Relaxed structures from a DFT study of an O vacancy near the interface of amorphous HfO2 on amorphous InGaZn4O7

They can include metastable forms and reference structures, such as a clean host or a free molecule. Learned potentials proposed many of the starting structures, and made any amorphous part.

A reaction's end (Ga11H2Hf40In11O156Zn44, charge +2), relaxed in r2SCAN:
264
Lattice="11 0 0 0 11 0 0 0 26.5684" pbc="T T T"
O 4.378 8.51 0.205
O 10.953 7.076 0.541
O 2.959 6.385 0.632
In 1.468 2.47 0.867
O 9.725 9.453 0.859
O 6.723 8.934 1.009
Zn 7.336 7.09 1.093
Zn 0.168 10.735 1.066
O 6.177 5.522 1.289
O 1.206 4.435 1.447
Zn 5.89 1.76 1.49
Zn 2.842 8.272 1.47
O 1.851 9.881 1.509
In 7.992 10.466 1.576
O 5.145 10.95 1.56
O 10.853 1.525 2.021
Zn 4.428 5.975 1.977
O 7.813 1.414 2.237
Zn 10.176 7.885 2.171
Zn 3.295 10.992 2.191
O 2.632 1.811 2.479
O 5.42 3.216 2.636
Zn 5.51 9.107 2.613
Ga 9.293 2.342 2.748
O 8.898 4.108 2.668
Zn 6.929 4.366 2.691
O 8.426 7.224 2.77
O 4.22 7.739 2.921
Zn 1.47 5.148 3.179
O 3.445 5.363 3.597
O 7.046 9.959 3.611
Zn 0.973 1.798 3.709
O 0.117 6.497 3.657
In 3.728 3.171 3.753
O 10.233 9.165 3.921
O 4.001 10.52 4.033
In 9.054 5.684 4.118
O 1.696 3.483 4.416
Zn 8.189 8.634 4.39
Zn 5.779 0.195 4.455
O 9.931 1.872 4.496
O 7.098 4.873 4.624
Ga 3.586 6.986 4.641
O 2.185 8.345 4.606
Zn 10.094 10.941 4.684
Ga 0.399 7.957 4.767
O 1.273 0.282 5.084
O 5.027 2.015 5.063
Ga 2.738 10.013 5.202
Zn 6.355 3.346 5.446
O 8.285 7.203 5.664
O 5.025 7.358 5.775
Zn 1.017 4.655 5.856
O 10.031 4.946 5.883
Zn 9.538 3.041 6.093
O 2.358 6.055 6.149
Zn 6.53 6.13 6.081
O 8.881 10.489 6.127
O 5.971 10.796 6.466
Ga 1.204 1.342 6.62
O 0.098 7.972 6.591
Zn 4.681 1.319 6.825
O 7.741 2.426 6.761
O 0.434 2.964 6.918
O 5.346 4.454 6.861
Zn 5.284 8.942 6.862
O 3.256 9.506 6.945
Ga 7.637 0.518 6.981
In 9.466 6.576 7.321
Zn 10.138 9.599 7.296
O 2.857 1.153 7.418
Zn 3.7 5.276 7.36
Zn 1.943 7.647 7.517
O 0.236 0.216 7.738
O 7.599 5.579 7.936
In 6.585 3.664 8.411
Ga 2.62 10.519 8.519
O 5.213 2.032 8.577
Zn 0.665 3.968 8.649
O 3.428 6.818 8.637
O 10.851 5.738 8.708
O 6.136 8.365 8.662
O 9.317 8.455 8.699
O 7.621 0.28 8.8
O 2.619 4.132 8.876
O 1.594 9.025 8.993
Zn 3.309 2.359 9.264
Ga 0.245 1.06 9.399
Zn 4.287 8.345 9.499
In 6.742 6.502 9.609
Zn 5.705 0.53 9.674
O 4.141 10.289 9.721
O 10.678 2.728 9.768
O 2.022 0.844 9.864
In 7.688 9.405 9.878
O 5.387 4.945 10.07
In 10.874 9.065 10.144
O 10.071 0.033 10.303
In 3.341 5.528 10.337
Zn 8.216 1.374 10.446
O 7.378 3.148 10.383
Ga 10.398 6.002 10.453
O 8.542 6.101 10.725
O 4.027 2.159 11.147
O 0.426 7.346 11.214
O 6.846 10.981 11.196
O 3.826 7.458 11.281
O 6.62 7.857 11.293
Zn 5.618 3.361 11.384
O 9.111 9.019 11.465
Zn 8.513 4.317 11.57
In 3.335 0.081 11.661
Zn 10.791 2.729 11.724
O 10.606 4.67 11.707
Zn 2.191 8.189 11.95
O 1.55 10.006 12.086
O 2.588 4.888 12.19
Zn 9.53 10.805 12.203
O 9.109 1.701 12.267
Zn 8.251 7.467 12.283
Zn 2.746 2.859 12.471
Ga 5.197 7.955 12.472
O 4.655 9.665 12.853
O 1.003 2.034 13.014
Zn 0.849 5.548 13.016
Zn 6.387 10.709 13.091
O 5.196 3.87 13.223
Zn 10.844 8.292 13.273
O 8.152 4.128 13.429
O 3.682 0.906 13.63
O 9.474 6.962 13.61
O 1.567 7.38 13.616
Ga 8.287 2.329 13.832
O 5.593 6.765 13.816
O 10.205 10.074 13.838
Zn 1.083 0.045 13.863
O 6.602 1.546 13.882
Zn 3.725 5.121 13.89
Zn 6.552 4.995 14.042
O 7.151 9.229 14.211
O 2.898 3.263 14.446
O 0.034 4.712 14.608
Hf 4.806 2.266 14.702
Zn 3.978 10.258 14.835
Hf 0.969 2.924 15.009
O 2.017 9.82 15.143
O 9.491 2.144 15.22
Hf 8.829 9.798 15.339
Hf 9.617 6.038 15.391
O 3.035 5.912 15.515
Hf 6.42 7.698 15.597
Hf 2.209 7.772 15.554
O 0.906 1.064 15.674
H 9.241 3.982 15.655
O 7.413 5.741 15.657
O 4.298 8.44 15.683
O 5.036 3.872 16.016
O 0.276 7.231 15.971
O 8.586 7.937 16.033
O 4.964 0.729 16.079
O 7.862 0.256 16.295
H 9.119 4.295 16.331
O 10.425 9.677 16.537
O 1.738 3.546 16.798
O 5.397 6.572 17.035
O 6.281 9.101 17.098
Hf 1.236 10.582 17.084
Hf 8.989 1.838 17.19
Hf 3.383 4.718 17.152
Hf 6.533 4.872 17.452
O 9.708 5.978 17.499
O 2.366 8.753 17.463
Hf 6.122 0.064 17.555
O 7.574 3.182 17.572
Hf 10.361 7.934 17.723
Hf 4.363 8.114 17.929
O 10.208 3.343 18.007
O 2.204 0.97 18.102
O 10.509 0.843 18.152
O 3.051 6.317 18.36
Hf 1.016 2.475 18.533
O 4.937 4.274 18.515
O 4.654 10.048 18.648
O 7.833 0.64 18.778
O 8.726 8.633 18.757
O 0.234 9.539 18.818
O 7.521 5.833 18.948
O 2.478 3.849 19.16
Hf 9.416 4.911 19.23
O 5.38 1.54 19.251
O 0.494 7.068 19.343
Hf 9.506 10.539 19.608
O 5.567 7.648 19.718
Hf 4.286 3.212 20.091
Hf 1.864 5.674 20.089
Hf 7.665 7.64 20.186
O 0.099 4.496 20.321
O 8.639 3.447 20.374
Hf 1.16 8.785 20.447
Hf 4.394 10.947 20.397
O 0.791 1.93 20.489
Hf 7.247 1.869 20.548
O 2.461 10.336 20.473
O 2.734 7.523 20.825
O 9.105 1.043 20.928
O 9.062 6.348 20.918
O 5.963 3.427 21.126
O 8.641 9.332 21.101
O 3.47 1.614 21.172
O 3.584 4.959 21.21
O 0.012 10.375 21.162
O 6.257 0.274 21.322
Hf 10.229 2.716 21.504
Hf 4.713 7.342 21.571
O 4.593 9.435 21.829
Hf 1.68 0.676 21.874
O 0.049 7.999 22.09
O 6.724 8.085 22.142
O 1.301 5.835 22.288
O 5.871 5.878 22.497
O 7.605 2.332 22.689
Hf 10.068 6.088 22.676
Hf 9.828 9.766 22.763
O 10.888 1.19 22.909
O 1.658 3.154 22.895
Hf 6.264 10.025 22.89
O 10.214 4.031 23.024
O 1.828 9.672 23.005
Hf 6.477 4.029 23.054
Hf 2.863 4.608 23.108
O 3.671 7.18 23.343
Hf 1.67 7.645 23.404
O 8.152 10.65 23.526
O 4.564 3.452 23.649
O 8.2 5.388 23.572
O 8.991 7.935 23.602
O 2.365 0.969 23.84
Hf 7.071 7.052 24.022
O 5.632 0.512 24.231
Hf 0.551 2.371 24.509
O 0.055 6.696 24.533
Hf 7.751 1.377 24.623
O 5.887 8.756 24.58
O 10.766 9.628 24.667
Zn 9.134 4.02 24.837
O 2.478 5.642 24.819
Hf 4.029 1.865 24.925
O 9.544 1.996 25.014
O 7.174 3.418 25.003
Hf 1.848 10.349 25.001
O 5.627 5.966 25.158
O 2.206 8.345 25.255
Hf 3.969 7.087 25.459
O 2.381 2.908 25.602
O 10.968 4.065 25.642
Hf 9.892 8.063 25.638
O 3.632 10.985 25.828
O 8.136 7.153 25.87
O 0.819 0.831 26.054
Hf 5.492 10.106 26.187
O 7.264 0.261 26.272
Zn 5.937 4.324 26.286
O 5.088 2.551 26.437
Hf 1.093 5.598 26.358

A reaction's end (Ga11H2Hf40In11O156Zn44, charge +2), relaxed in r2SCAN:
264
Lattice="11 0 0 0 11 0 0 0 26.5684" pbc="T T T"
O 4.37 8.535 0.201
O 10.951 7.072 0.517
O 2.961 6.41 0.64
O 9.721 9.445 0.838
In 1.448 2.465 0.861
O 6.733 8.93 0.977
Zn 0.166 10.728 1.04
Zn 7.333 7.079 1.078
O 6.168 5.518 1.287
Zn 5.891 1.759 1.476
O 1.244 4.436 1.462
Zn 2.835 8.286 1.473
O 1.838 9.885 1.543
O 5.142 10.948 1.545
In 7.996 10.464 1.558
O 10.845 1.519 2.015
Zn 4.423 5.979 1.975
Zn 10.173 7.885 2.148
O 7.809 1.409 2.232
Zn 3.295 10.997 2.189
O 2.623 1.813 2.474
O 5.415 3.209 2.627
Zn 5.514 9.105 2.579
Ga 9.287 2.338 2.739
O 8.892 4.104 2.658
Zn 6.922 4.361 2.683
O 8.426 7.219 2.757
O 4.225 7.746 2.92
Zn 1.475 5.151 3.196
O 3.449 5.365 3.603
O 0.113 6.497 3.649
O 7.043 9.953 3.594
Zn 0.969 1.794 3.703
In 3.723 3.167 3.744
O 10.223 9.163 3.913
O 3.994 10.528 4.032
In 9.052 5.68 4.107
Zn 5.777 0.186 4.447
O 1.696 3.477 4.423
Zn 8.183 8.621 4.364
O 9.925 1.872 4.489
O 7.094 4.87 4.617
Ga 3.588 6.993 4.635
O 2.181 8.342 4.605
Zn 10.083 10.94 4.673
Ga 0.392 7.958 4.758
O 1.264 0.281 5.082
O 5.025 2.013 5.057
Ga 2.73 10.014 5.195
Zn 6.348 3.346 5.438
O 8.279 7.201 5.654
O 5.019 7.356 5.781
Zn 1.012 4.649 5.859
O 10.025 4.943 5.876
Zn 9.529 3.038 6.084
Zn 6.526 6.129 6.072
O 8.882 10.502 6.13
O 2.347 6.053 6.152
O 5.967 10.794 6.461
Ga 1.198 1.34 6.617
O 0.09 7.971 6.585
Zn 4.674 1.318 6.817
O 7.734 2.428 6.762
O 0.42 2.957 6.919
O 5.341 4.452 6.857
Zn 5.277 8.944 6.86
O 3.246 9.507 6.942
Ga 7.629 0.52 6.98
In 9.459 6.574 7.311
Zn 10.13 9.597 7.288
O 2.852 1.157 7.418
Zn 3.695 5.278 7.353
Zn 1.937 7.644 7.51
O 0.247 0.202 7.743
O 7.591 5.58 7.932
In 6.58 3.662 8.404
Ga 2.605 10.518 8.513
O 5.208 2.03 8.573
Zn 0.654 3.965 8.647
O 3.424 6.815 8.636
O 10.836 5.733 8.705
O 6.126 8.367 8.662
O 9.309 8.456 8.697
O 7.611 0.278 8.8
O 2.606 4.13 8.874
O 1.594 9.015 8.998
Zn 3.301 2.357 9.255
Ga 0.235 1.056 9.399
Zn 4.272 8.345 9.497
In 6.728 6.502 9.602
Zn 5.698 0.524 9.668
O 4.13 10.289 9.717
O 10.665 2.723 9.766
O 2.012 0.84 9.865
In 7.681 9.402 9.876
O 5.376 4.944 10.069
In 10.866 9.065 10.138
O 10.057 0.031 10.303
In 3.329 5.525 10.333
Zn 8.206 1.374 10.445
O 7.368 3.147 10.383
Ga 10.381 5.999 10.447
O 8.525 6.097 10.724
O 4.012 2.161 11.142
O 0.407 7.343 11.211
O 6.841 10.979 11.197
O 3.811 7.455 11.283
O 6.607 7.858 11.291
Zn 5.603 3.359 11.375
O 9.105 9.011 11.469
Zn 8.498 4.315 11.574
In 3.319 0.08 11.651
Zn 10.774 2.727 11.721
O 10.588 4.668 11.705
Zn 2.174 8.184 11.947
O 1.534 10.003 12.082
O 2.568 4.884 12.186
Zn 9.505 10.802 12.202
O 9.096 1.701 12.277
Zn 8.233 7.457 12.28
Zn 2.73 2.855 12.468
Ga 5.184 7.956 12.47
O 4.642 9.666 12.851
O 0.985 2.031 13.012
Zn 0.827 5.545 13.016
Zn 6.375 10.71 13.091
O 5.18 3.868 13.216
Zn 10.81 8.288 13.248
O 8.142 4.13 13.436
O 3.667 0.911 13.618
O 9.451 6.952 13.614
O 1.537 7.381 13.611
Ga 8.278 2.333 13.843
O 5.587 6.766 13.815
O 10.182 10.072 13.84
Zn 1.062 0.038 13.853
O 6.592 1.549 13.887
Zn 3.709 5.117 13.876
Zn 6.537 4.993 14.038
O 7.131 9.233 14.22
O 2.877 3.263 14.45
O 0.018 4.71 14.611
Hf 4.79 2.265 14.694
Zn 3.963 10.254 14.823
Hf 0.949 2.918 14.998
O 2.001 9.818 15.132
O 9.479 2.163 15.241
Hf 8.811 9.795 15.344
Hf 9.598 6.037 15.399
O 3.012 5.909 15.498
Hf 2.189 7.771 15.542
Hf 6.401 7.694 15.6
O 0.895 1.06 15.672
H 9.225 3.991 15.742
O 7.396 5.723 15.667
O 4.277 8.437 15.677
O 5.01 3.876 16.003
O 0.259 7.216 15.978
O 8.564 7.928 16.03
O 4.942 0.725 16.068
O 7.855 0.266 16.296
H 9.226 4.306 16.429
O 10.414 9.663 16.534
O 1.703 3.529 16.811
O 5.367 6.57 17.031
Hf 3.332 4.725 17.135
O 6.262 9.1 17.098
Hf 1.219 10.568 17.071
Hf 8.964 1.849 17.204
Hf 6.484 4.855 17.436
Hf 6.094 0.062 17.548
O 9.687 5.979 17.525
O 2.339 8.748 17.451
O 7.541 3.176 17.59
Hf 10.356 7.926 17.731
Hf 4.332 8.106 17.933
O 10.493 0.84 18.134
O 2.196 0.937 18.114
O 10.185 3.354 18.133
O 3.016 6.313 18.347
Hf 0.997 2.432 18.529
O 4.866 4.252 18.493
O 8.714 8.644 18.746
O 4.632 10.046 18.651
O 7.802 0.636 18.761
O 0.221 9.539 18.821
O 7.461 5.829 18.932
O 5.351 1.541 19.239
O 2.363 3.871 19.221
Hf 9.33 4.947 19.273
O 0.478 7.071 19.352
Hf 9.479 10.524 19.598
O 5.523 7.647 19.707
Hf 4.237 3.236 20.1
Hf 1.842 5.704 20.123
Hf 7.613 7.679 20.176
O 8.555 3.468 20.391
Hf 4.362 10.956 20.395
Hf 7.197 1.863 20.506
O 0.705 2.006 20.511
Hf 1.138 8.801 20.463
O 2.427 10.358 20.47
O 10.907 4.689 20.612
O 2.728 7.543 20.783
O 9.051 1.032 20.894
O 8.965 6.391 20.907
O 3.417 1.633 21.136
O 5.918 3.401 21.133
O 8.579 9.36 21.093
O 3.609 5.004 21.189
O 10.968 10.382 21.157
O 6.206 0.32 21.347
Hf 10.103 2.683 21.545
Hf 4.692 7.346 21.577
O 4.582 9.447 21.822
Hf 1.639 0.702 21.857
O 0.006 7.964 22.068
O 6.69 8.079 22.121
O 1.37 5.855 22.301
O 5.849 5.875 22.513
Hf 10.172 5.934 22.505
O 7.69 2.375 22.666
Hf 9.79 9.765 22.779
O 10.876 1.206 22.914
O 1.752 3.209 22.945
Hf 6.271 10.028 22.884
Hf 6.519 4.038 23.025
O 1.785 9.668 22.967
O 10.277 3.93 23.13
Hf 2.955 4.658 23.133
O 3.634 7.179 23.335
Hf 1.616 7.657 23.423
O 8.254 5.399 23.481
O 8.146 10.718 23.497
O 4.613 3.457 23.658
O 8.9 8.072 23.66
O 2.366 0.968 23.8
Hf 7.093 7.042 24.007
O 5.628 0.512 24.226
Hf 0.55 2.432 24.487
O 0 6.672 24.464
Hf 7.761 1.406 24.631
O 5.888 8.758 24.566
O 10.773 9.619 24.653
O 2.478 5.648 24.845
Hf 4.023 1.87 24.91
Zn 9.136 4.067 24.88
O 9.542 2.006 25.04
O 7.194 3.464 24.986
Hf 1.834 10.371 24.972
O 5.614 5.989 25.161
O 2.191 8.364 25.252
Hf 3.962 7.112 25.457
O 2.383 2.899 25.612
Hf 9.87 8.042 25.601
O 10.963 4.065 25.702
O 3.621 10.993 25.809
O 8.146 7.064 25.864
O 0.814 0.832 26.036
Hf 5.49 10.12 26.165
O 7.266 0.271 26.262
Zn 5.925 4.338 26.267
O 5.112 2.547 26.41
Hf 1.1 5.596 26.382

A reaction's end (Ga11H2Hf40In11O156Zn44, charge +2), relaxed in HSE06:
264
Lattice="11 0 0 0 11 0 0 0 26.5684" pbc="T T T"
O 4.418 8.621 0.054
O 10.962 7.129 0.538
O 2.974 6.475 0.597
In 1.518 2.532 0.852
O 6.79 8.988 0.885
O 9.73 9.512 0.882
Zn 0.165 10.816 1.044
Zn 7.348 7.119 1.099
O 6.178 5.561 1.305
Zn 2.876 8.395 1.334
Zn 5.898 1.812 1.437
O 1.89 9.997 1.399
O 1.322 4.495 1.455
O 5.175 10.992 1.5
In 7.996 10.529 1.55
Zn 4.411 6.008 1.927
O 10.888 1.604 2.006
Zn 3.332 0.072 2.162
Zn 10.184 7.922 2.187
O 7.823 1.448 2.261
O 2.639 1.874 2.483
Zn 5.564 9.188 2.467
O 5.385 3.254 2.595
Ga 9.313 2.365 2.744
O 8.896 4.123 2.675
Zn 6.918 4.374 2.692
O 8.438 7.24 2.776
O 4.253 7.843 2.774
Zn 1.478 5.181 3.219
O 3.457 5.47 3.613
O 7.066 9.964 3.566
Zn 0.989 1.85 3.726
O 0.111 6.498 3.669
In 3.735 3.228 3.752
O 10.279 9.154 3.931
O 3.986 10.55 4.009
In 9.045 5.688 4.116
Zn 5.778 0.212 4.404
O 1.731 3.54 4.437
Zn 8.21 8.636 4.386
O 9.959 1.864 4.481
Ga 3.707 7.15 4.462
O 7.087 4.865 4.617
O 2.209 8.33 4.617
Zn 10.134 10.928 4.716
Ga 0.415 7.928 4.794
O 1.286 0.303 5.11
O 5.003 2.067 5.051
Ga 2.739 10.028 5.189
Zn 6.354 3.359 5.489
O 8.262 7.177 5.667
O 5.053 7.413 5.664
Zn 1.005 4.63 5.942
O 10.013 4.924 5.857
Zn 6.505 6.14 6.047
Zn 9.545 3.026 6.082
O 8.927 10.446 6.146
O 2.253 5.997 6.448
O 6.013 10.846 6.393
O 0.052 7.914 6.588
Ga 1.191 1.308 6.681
Zn 4.665 1.296 6.786
O 7.754 2.413 6.754
Zn 5.349 8.984 6.765
O 0.418 2.928 6.947
O 5.371 4.521 6.902
O 3.314 9.541 6.903
Ga 7.68 0.504 6.954
In 9.454 6.526 7.303
Zn 10.161 9.534 7.371
O 2.855 1.141 7.458
Zn 3.692 5.247 7.481
Zn 1.913 7.54 7.639
O 0.213 0.186 7.773
O 7.654 5.492 8.021
In 6.602 3.635 8.417
O 6.342 8.329 8.376
O 5.261 2.006 8.529
Ga 2.644 10.419 8.49
Zn 0.637 3.85 8.729
O 10.67 5.544 8.738
O 7.705 0.233 8.763
O 9.406 8.356 8.785
O 2.6 4.094 8.941
O 3.54 6.858 8.894
O 1.52 8.984 8.929
Zn 3.325 2.308 9.215
Ga 0.252 0.878 9.485
Zn 4.627 8.354 9.472
Zn 5.759 0.489 9.608
In 6.706 6.441 9.587
O 4.193 10.238 9.625
O 10.679 2.547 9.841
In 7.723 9.31 9.805
O 2.044 0.718 9.879
O 5.364 4.859 10.046
In 10.942 8.893 10.316
Zn 8.282 1.315 10.419
O 7.379 3.078 10.435
In 3.323 5.467 10.438
Ga 10.209 5.894 10.441
O 10.113 10.832 10.425
O 8.383 6.1 10.899
O 6.066 7.956 10.877
O 4.054 2.055 11.073
O 0.469 7.056 11.15
O 6.927 10.937 11.105
Zn 5.564 3.301 11.335
O 8.933 8.82 11.519
In 3.311 10.97 11.55
Zn 8.375 4.265 11.649
O 10.364 4.537 11.738
Zn 10.756 2.618 11.792
O 1.569 9.786 11.977
O 2.26 4.608 12.059
O 3.711 6.85 12.121
Zn 2.103 7.972 12.19
O 9.079 1.552 12.335
Zn 9.392 10.563 12.266
Zn 2.724 2.684 12.368
Zn 8.262 7.351 12.55
Ga 5.17 7.912 12.55
O 4.665 9.685 12.595
Zn 0.592 5.591 12.851
Zn 6.343 10.69 12.925
O 1.024 1.82 12.979
O 5.128 3.967 13.141
O 3.665 0.893 13.524
O 6.507 6.983 13.466
O 8.109 4.084 13.615
Zn 3.478 5.154 13.578
O 6.462 1.537 13.746
Ga 8.113 2.243 13.74
Zn 1.03 10.856 13.707
O 1.406 7.13 13.793
O 9.594 6.639 13.871
Zn 6.393 5.048 14.016
O 10.14 9.97 13.954
O 7.122 9.508 14.288
O 2.992 3.24 14.353
Zn 10.778 8.124 14.357
Zn 4.023 10.238 14.627
Hf 4.777 2.244 14.676
O 10.745 3.997 14.758
O 4.477 8.218 14.79
O 2.112 9.719 14.948
Hf 1.219 2.673 14.983
H 9.837 2.623 15.064
O 9.21 1.882 15.242
Hf 9.247 5.277 15.28
O 3.11 5.755 15.425
Hf 2.557 7.701 15.485
Hf 6.445 7.797 15.543
Hf 8.691 10.106 15.45
O 0.869 0.881 15.62
O 7.249 5.787 15.643
O 5.143 3.778 16.043
O 4.765 0.725 16.051
O 8.441 8.227 16.12
O 0.621 7.871 16.188
O 7.585 0.492 16.42
H 8.193 3.797 16.361
O 10.227 9.914 16.699
O 1.874 3.312 16.793
Hf 1.273 10.28 16.907
O 5.375 6.622 17.023
O 5.906 9.144 17.001
Hf 3.385 4.666 17.124
O 9.742 5.946 17.065
O 2.89 8.826 17.217
Hf 8.701 2.013 17.419
Hf 6.57 4.811 17.456
Hf 5.871 0.123 17.625
Hf 10.15 7.926 17.562
O 10.202 3.461 18.045
O 1.957 0.713 18.068
Hf 4.475 8.007 18.199
O 10.219 0.99 18.291
O 2.948 6.283 18.268
O 7.289 3.058 18.351
Hf 0.927 2.321 18.49
O 4.883 4.361 18.506
O 0.399 9.308 18.713
O 7.636 0.56 18.847
O 7.694 5.925 18.764
O 8.738 8.724 18.892
O 4.775 9.961 18.948
O 0.152 6.679 19.132
O 5.152 1.558 19.194
O 2.33 3.85 19.159
Hf 9.567 5.109 19.18
Hf 9.391 10.613 19.613
O 5.623 7.474 19.82
Hf 1.81 5.701 20.046
Hf 4.193 3.29 20.091
Hf 7.672 7.7 20.27
Hf 7.229 2.084 20.396
O 8.673 3.682 20.424
O 0.674 2.042 20.49
Hf 1.173 8.93 20.486
Hf 4.416 0.054 20.552
O 2.743 7.595 20.583
O 2.45 10.437 20.604
O 10.968 4.678 20.711
O 9.013 1.181 20.837
O 9.002 6.432 20.922
O 5.893 3.509 21.098
O 10.896 10.435 21.065
O 3.398 1.744 21.192
O 3.504 4.984 21.181
O 8.373 9.563 21.253
O 6.232 0.539 21.382
Hf 10.076 2.779 21.563
Hf 4.706 7.44 21.674
Hf 1.627 0.841 21.888
O 4.75 9.502 21.862
O 10.982 8.019 22.029
O 6.736 8.018 22.131
O 1.385 5.953 22.293
Hf 10.2 5.931 22.475
O 7.769 2.556 22.637
O 5.731 5.939 22.609
Hf 6.639 10.056 22.697
O 1.674 3.179 22.897
Hf 9.931 9.909 22.872
O 10.852 1.192 22.953
Hf 6.513 4.129 22.991
O 1.606 9.74 22.981
Hf 2.873 4.638 23.112
O 10.278 3.985 23.19
O 3.564 7.36 23.34
O 8.259 5.526 23.426
Hf 1.53 7.713 23.469
O 8.31 10.928 23.533
O 4.585 3.526 23.62
O 2.421 0.987 23.793
O 8.858 8.314 23.771
Hf 7.13 7.125 24.093
O 5.735 0.636 24.206
Hf 0.501 2.486 24.528
O 10.939 6.751 24.455
O 6.095 8.938 24.462
Hf 7.737 1.533 24.632
O 2.424 5.717 24.791
O 10.796 9.709 24.754
Hf 4.079 1.911 24.86
Zn 9.124 4.178 24.896
O 7.179 3.604 24.954
Hf 1.866 10.449 25.014
O 9.526 2.132 25.097
O 5.619 6.133 25.215
O 2.143 8.426 25.277
Hf 3.92 7.159 25.422
O 2.387 2.956 25.56
O 10.97 4.145 25.724
Hf 9.86 8.131 25.652
O 3.686 0.059 25.765
O 8.201 7.035 25.896
O 0.832 0.918 26.033
Hf 5.576 10.206 26.043
O 7.3 0.394 26.279
Zn 5.923 4.425 26.262
O 5.12 2.629 26.378
Hf 1.1 5.656 26.392
